Relaxed structures from a DFT study of the reaction Al-O + HF → Al-F + H-O of one molecule with one Al-O bond in amorphous Al2O3

They can include metastable forms, forms that only their symmetry keeps from distorting, and reference structures, such as a clean host or a free molecule. Many lattices were held, and may come from another functional. Learned potentials proposed many of the starting structures, and made any amorphous part.

A cell of the film after the reaction (44 Al, 1 F, 1 H and 66 O atoms), relaxed in r2SCAN+rVV10:
112
Lattice="10.4533 0.2593 -0.0187 0.2616 10.7563 0.1645 -0.0175 0.165 10.5289" pbc="T T T"
O 3.728 7.787 0.113
O 0.492 1.382 0.277
Al 1.977 8.127 0.377
O 4.769 3.992 0.482
O 1.633 9.836 0.483
Al 0.244 5.615 0.77
O 6.377 7.197 0.754
Al 2.047 0.693 0.99
O 0.566 3.945 0.982
Al 7.401 5.763 0.968
Al 8.296 9.668 1.198
O 9.157 0.287 1.342
O 2.743 2.408 1.444
O 1.5 6.72 1.359
Al 6.844 1.866 1.507
O 9.08 6.192 1.491
Al 4.791 7.443 1.529
O 7.013 10.849 1.968
O 8.205 2.803 2.272
Al 1.497 3.269 2.295
Al 4.958 4.342 2.265
O 4.059 6.047 2.33
Al 9.515 1.628 2.434
O 6.671 4.957 2.366
O 5.528 2.496 2.481
O 4.805 8.851 2.606
O 8.578 8.654 2.711
O 2.198 10.817 2.828
Al 9.309 7.019 3.05
O 0.498 2.103 3.08
Al 2.315 6.335 3.098
Al 5.94 10.118 3.124
O 1.913 4.569 3.328
O 4.381 0.292 3.576
Al 7.742 4.137 3.586
Al 3.351 9.712 3.621
O 0.474 6.747 3.676
O 2.486 8.12 3.701
O 9.182 0.679 3.875
Al 4.617 2.042 3.996
O 4.502 4.018 4.012
O 8.589 5.786 4.081
Al 8.697 9.867 4.066
Al 1.548 1.049 4.263
O 2.85 2.247 4.354
O 7.009 10.048 4.504
Al 0.975 8.043 4.728
O 8.285 3.056 4.899
Al 2.745 3.973 4.86
O 3.12 5.758 5.097
O 9.832 8.991 5.103
O 6.682 4.835 5.247
O 2.594 10.26 5.233
Al 4.938 5.18 5.386
Al 9.106 1.531 5.489
O 5.642 1.789 5.494
O 0.419 1.564 5.619
Al 7.845 6.166 5.639
O 5.051 6.893 6.046
O 7.602 7.824 5.98
Al 6.581 10.95 6.13
O 1.556 7.597 6.288
O 8.446 10.868 6.329
Al 3.224 6.921 6.436
O 5.256 9.728 6.379
O 2.006 3.655 6.485
Al 7.703 3.743 6.487
O 4.446 3.95 6.586
Al 8.779 9.087 6.673
Al 0.419 2.92 6.82
Al 3.552 10.212 6.75
Al 6.016 8.178 6.899
O 9.014 2.563 7.111
O 8.217 5.359 7.143
O 3.618 1.14 7.249
Al 5.116 2.296 7.255
F 10.472 4.734 7.436
O 3.382 8.461 7.54
Al 1.431 8.669 7.727
O 6.233 0.895 7.769
O 10.077 8.843 7.8
Al 3.107 4.202 7.857
O 7.38 9.193 7.898
O 1.954 10.339 7.903
O 6.77 3.329 7.951
O 3.277 5.976 8.039
H 0.129 1.215 8.227
O 0.815 1.912 8.321
Al 2.401 0.977 8.49
O 5.554 7.597 8.593
O 4.47 3.137 8.839
Al 8.198 2.433 8.851
Al 8.765 5.43 8.89
Al 3.836 7.413 8.938
Al 7.521 10.646 8.894
O 8.825 0.736 9.139
O 8.3 7.211 9.238
O 1.437 7.881 9.307
Al 9.957 7.936 9.333
O 2.143 3.691 9.378
O 9.285 3.713 9.434
O 10.331 6.162 9.6
Al 6.868 8.093 9.62
Al 5.989 3.792 9.656
Al 0.504 3.152 9.96
O 7.198 5.079 9.974
O 3.116 1.144 10.069
O 6.909 2.351 10.29
O 7.124 9.702 10.342
Al 3.483 2.97 10.392
O 9.69 9.17 10.627
Al 10.384 10.908 10.602

A cell of the film after the reaction (44 Al, 1 F, 1 H and 66 O atoms), relaxed in r2SCAN+rVV10:
112
Lattice="10.6139 0.2019 -0.0812 0.2051 10.4397 0.0817 -0.0817 0.0798 10.5084" pbc="T T T"
Al 2.647 0.544 0.017
O 9.174 0.929 0.083
O 2.876 5.955 0.164
Al 6.601 8.201 0.248
O 5.606 1.709 0.267
O 0.633 4.571 0.295
O 4.906 7.792 0.367
Al 4.978 3.353 0.636
Al 1.192 6.36 0.631
O 8.61 5.178 0.726
Al 9.124 7.209 0.671
Al 0.086 1.433 0.823
O 1.856 2.097 0.928
O 5.534 5.088 0.899
O 6.773 9.884 0.94
Al 4.255 6.387 1.149
Al 0.535 9.093 1.258
Al 8.481 10.381 1.27
O 9.431 8.923 1.373
O 3.512 0.192 1.64
Al 5.283 0.516 1.609
O 9.867 2.985 1.599
O 1.74 7.882 1.628
O 7.375 7.246 1.699
Al 7.126 5.189 1.76
O 10.411 6.487 1.757
Al 10.405 4.713 1.98
O 0.603 0.135 2.163
O 4.302 3.113 2.314
O 7.012 3.395 2.316
Al 2.527 2.906 2.441
O 8.453 0.896 2.614
Al 8.624 2.716 2.829
Al 2.219 0.11 2.904
O 1.346 4.094 2.878
O 3.76 6.532 2.869
O 5.941 0.994 3.189
Al 2.26 7.486 3.206
Al 5.705 2.741 3.412
O 9.439 4.452 3.548
O 6.965 5.617 3.519
Al 7.236 7.457 3.501
O 2.418 1.66 3.675
O 2.596 9.091 3.891
O 1.373 6.325 4.134
O 5.616 7.93 4.078
Al 7.693 0.565 4.207
O 7.667 9.155 4.212
O 8.167 2.323 4.526
Al 4.42 6.751 4.517
Al 1.048 4.54 4.639
Al 8.334 5.288 4.623
O 8.592 7 4.728
O 5.328 2.814 5.139
O 2.616 3.888 5.187
O 4.655 10.186 5.341
Al 1.978 2.068 5.37
O 0.339 2.822 5.387
Al 9.048 8.564 5.383
Al 6.079 9.109 5.382
O 4.925 5.473 5.536
O 9.356 10.462 5.465
O 3.119 7.508 5.622
O 0.23 8.322 5.606
O 1.583 0.271 5.693
Al 3.13 9.386 5.73
O 6.733 0.376 5.848
Al 9.274 2.826 5.805
Al 1.34 6.979 5.781
Al 5.116 1.245 6.042
Al 4.137 3.87 6.07
O 0.454 5.433 6.139
O 8.409 4.39 6.172
Al 0.327 9.979 6.28
O 3.375 1.95 6.487
O 5.894 7.884 6.669
O 8.324 8.765 7.036
Al 8.359 10.62 7.142
O 9.069 1.805 7.205
Al 5.232 6.182 7.185
O 3.34 9.544 7.551
O 4.49 4.51 7.705
O 1.381 7.154 7.728
O 5.152 1.178 7.824
Al 8.068 4.791 7.878
Al 0.544 5.479 7.861
O 6.889 6.056 7.923
O 10.622 9.991 7.876
Al 3.393 0.848 7.981
H 2.353 7.107 7.962
Al 7.186 7.885 8.09
O 4.06 6.823 8.423
O 1.82 4.529 8.51
O 9.625 5.391 8.526
O 7.53 0.598 8.698
O 2.275 1.65 9.044
Al 8.834 1.867 9.011
O 6.024 8.992 9.003
O 8.068 3.514 9.12
Al 3.439 5.148 9.063
Al 4.195 8.587 9.063
Al 0.859 8.828 9.09
Al 5.826 0.469 9.288
O 10.473 2.756 9.592
F 2.496 8.372 9.594
Al 1.689 3.209 9.788
O 7.924 7.701 9.804
O 4.188 10.362 9.75
Al 9.519 4.302 10.025
O 0.098 7.587 10.134
O 3.513 3.702 10.15
O 1.162 10.16 10.417

A cell of the film with the gas or its products, at a minimum along the reaction's path (44 Al, 1 F, 1 H and 66 O atoms), relaxed in r2SCAN+rVV10:
112
Lattice="10.4533 0.2593 -0.0187 0.2616 10.7563 0.1645 -0.0175 0.165 10.5289" pbc="T T T"
Al 1.955 8.144 0.349
O 1.645 9.886 0.386
O 0.426 1.421 0.517
O 4.879 4.015 0.454
O 6.368 7.164 0.7
Al 0.269 5.631 0.798
Al 2.083 0.711 1.007
O 0.588 3.962 1.02
Al 7.443 5.785 0.987
Al 8.298 9.63 1.165
O 1.508 6.752 1.381
Al 6.901 1.867 1.467
O 2.807 2.433 1.471
O 9.103 6.189 1.55
Al 4.783 7.446 1.492
O 9.446 10.946 1.478
O 7.042 10.85 1.948
Al 9.713 1.602 2.243
O 8.35 2.779 2.161
Al 1.552 3.296 2.317
Al 5.048 4.357 2.251
O 4.088 6.046 2.323
O 6.761 4.95 2.378
O 5.609 2.509 2.474
O 4.807 8.861 2.581
O 8.528 8.633 2.7
O 2.199 10.798 2.808
O 0.563 2.137 3.139
Al 2.339 6.318 3.117
Al 9.244 7.012 3.113
Al 5.935 10.155 3.093
Al 7.948 4.051 3.386
O 1.951 4.562 3.392
O 4.369 0.35 3.501
Al 3.374 9.693 3.594
O 0.416 6.717 3.71
O 2.46 8.113 3.672
O 9.168 0.751 3.753
Al 4.651 2.104 3.987
O 4.725 4.094 4.028
Al 8.677 9.937 3.985
Al 1.631 1.039 4.236
O 8.469 5.74 4.151
O 2.889 2.304 4.45
O 6.993 10.055 4.486
Al 0.934 8.069 4.682
O 8.186 3.134 4.888
O 9.798 9.05 5.045
Al 2.625 3.98 5.059
O 3.054 5.765 5.105
O 2.644 10.244 5.184
Al 9.137 1.539 5.377
Al 4.849 5.226 5.403
O 5.59 1.802 5.501
O 0.481 1.358 5.589
Al 8.034 6.168 5.807
O 4.961 6.979 5.978
O 7.621 7.799 6.042
O 6.591 5.037 6.073
Al 6.569 10.977 6.126
O 1.497 7.628 6.247
O 5.227 9.766 6.329
O 8.434 10.945 6.256
Al 3.161 6.977 6.406
O 4.136 3.893 6.478
Al 7.955 3.72 6.578
O 1.644 3.788 6.639
Al 8.766 9.17 6.639
Al 3.517 10.204 6.734
Al 5.984 8.234 6.85
Al 0.535 2.444 6.974
O 9.202 2.521 7.04
H 6.248 5.183 7.088
O 8.802 5.276 7.12
Al 4.974 2.223 7.221
O 3.528 1.115 7.256
O 3.337 8.477 7.503
O 6.149 0.91 7.748
Al 1.397 8.681 7.697
O 10.052 8.852 7.758
O 7.382 9.29 7.845
Al 3.021 4.25 7.936
O 1.926 10.33 7.851
O 7.031 3.294 7.994
O 3.187 6.028 7.99
F 5.716 5.315 8.343
Al 2.381 0.878 8.577
O 0.986 1.923 8.569
O 5.502 7.801 8.556
O 4.505 3.104 8.781
Al 3.817 7.435 8.9
Al 7.452 10.709 8.905
Al 8.317 2.443 8.955
Al 8.828 5.421 8.977
O 8.273 7.199 9.139
O 8.793 0.723 9.152
O 9.493 3.728 9.316
O 1.414 7.896 9.279
Al 9.938 7.94 9.283
O 2.247 3.858 9.534
Al 6.055 3.927 9.512
O 10.343 6.191 9.621
Al 6.861 8.105 9.574
Al 0.645 3.104 9.989
O 3.166 1.151 10.12
O 7.448 4.985 10.101
O 6.958 2.376 10.271
O 7.113 9.691 10.325
Al 3.594 2.989 10.404
Al 10.375 10.898 10.529
O 3.689 7.955 10.618
O 9.692 9.13 10.594

A cell of the film after the reaction (44 Al, 1 F, 1 H and 66 O atoms), relaxed in r2SCAN+rVV10:
112
Lattice="10.4533 0.2593 -0.0187 0.2616 10.7563 0.1645 -0.0175 0.165 10.5289" pbc="T T T"
Al 1.966 8.151 0.345
O 1.613 9.88 0.414
O 0.405 1.428 0.505
O 4.773 4.012 0.58
Al 0.287 5.635 0.747
O 6.372 7.176 0.723
Al 2.045 0.701 1.023
O 0.57 3.961 0.994
Al 7.462 5.811 1.018
Al 8.286 9.65 1.151
O 1.527 6.743 1.35
O 9.404 10.986 1.44
Al 6.918 1.893 1.46
O 2.768 2.406 1.492
O 9.133 6.232 1.501
Al 4.783 7.463 1.509
O 7.012 10.878 1.899
O 8.356 2.812 2.126
Al 9.703 1.617 2.227
Al 1.523 3.307 2.312
Al 5.023 4.381 2.342
O 6.747 4.979 2.402
O 4.101 6.075 2.363
O 5.657 2.533 2.526
O 4.812 8.892 2.567
O 8.55 8.65 2.676
O 2.175 10.795 2.829
O 0.548 2.146 3.143
Al 2.346 6.334 3.117
Al 9.323 7.045 3.068
Al 5.932 10.188 3.068
Al 7.961 4.088 3.39
O 1.952 4.574 3.373
O 4.363 0.364 3.5
Al 3.38 9.714 3.602
O 9.21 0.711 3.719
O 0.491 6.762 3.67
O 2.51 8.125 3.683
Al 4.638 2.099 4.008
Al 8.688 9.919 3.984
O 4.578 4.049 4.065
O 8.612 5.757 4.078
Al 1.606 1.043 4.252
O 2.87 2.278 4.487
O 6.997 10.082 4.451
Al 0.98 8.092 4.684
O 8.324 3.068 4.789
Al 2.681 3.99 5.01
O 9.817 9.024 5.027
O 3.095 5.758 5.132
O 2.647 10.252 5.202
Al 9.145 1.51 5.333
O 5.6 1.806 5.516
Al 4.939 5.187 5.466
O 0.455 1.37 5.615
O 6.702 4.925 5.578
Al 7.967 6.168 5.687
O 5.007 6.943 6.044
O 7.621 7.81 5.991
Al 6.595 10.985 6.112
O 1.526 7.633 6.246
O 8.459 10.919 6.212
Al 7.918 3.769 6.375
Al 3.192 6.969 6.415
O 5.256 9.779 6.35
O 1.657 3.791 6.621
O 4.197 3.889 6.57
Al 8.782 9.14 6.61
Al 3.538 10.21 6.75
Al 6.013 8.23 6.859
Al 0.477 2.496 6.964
O 9.091 2.551 7.045
O 8.689 5.301 7.081
O 3.578 1.108 7.302
Al 5.008 2.249 7.268
O 3.356 8.482 7.514
Al 1.412 8.683 7.694
O 10.061 8.851 7.742
O 6.284 0.997 7.755
O 6.856 3.444 7.785
O 7.397 9.293 7.809
O 1.934 10.336 7.846
Al 2.991 4.268 7.93
H 6.39 4.36 7.851
O 3.165 6.039 8.01
O 0.936 1.929 8.541
Al 2.357 0.904 8.56
F 5.603 5.281 8.585
O 5.521 7.804 8.565
Al 8.265 2.457 8.851
O 4.544 3.051 8.895
Al 8.796 5.447 8.946
Al 3.842 7.432 8.902
Al 7.497 10.681 8.884
O 8.788 0.754 9.137
O 8.266 7.211 9.145
O 9.435 3.741 9.268
O 1.402 7.914 9.283
Al 9.938 7.952 9.271
O 2.221 3.834 9.518
O 10.34 6.188 9.571
Al 6.852 8.093 9.608
Al 5.943 3.961 9.776
Al 0.592 3.1 9.965
O 3.105 1.14 10.126
O 7.432 4.995 10.134
O 6.944 2.446 10.232
O 7.105 9.697 10.305
Al 3.532 2.958 10.43
Al 10.359 10.914 10.515
O 3.7 7.958 10.619
O 9.667 9.155 10.567
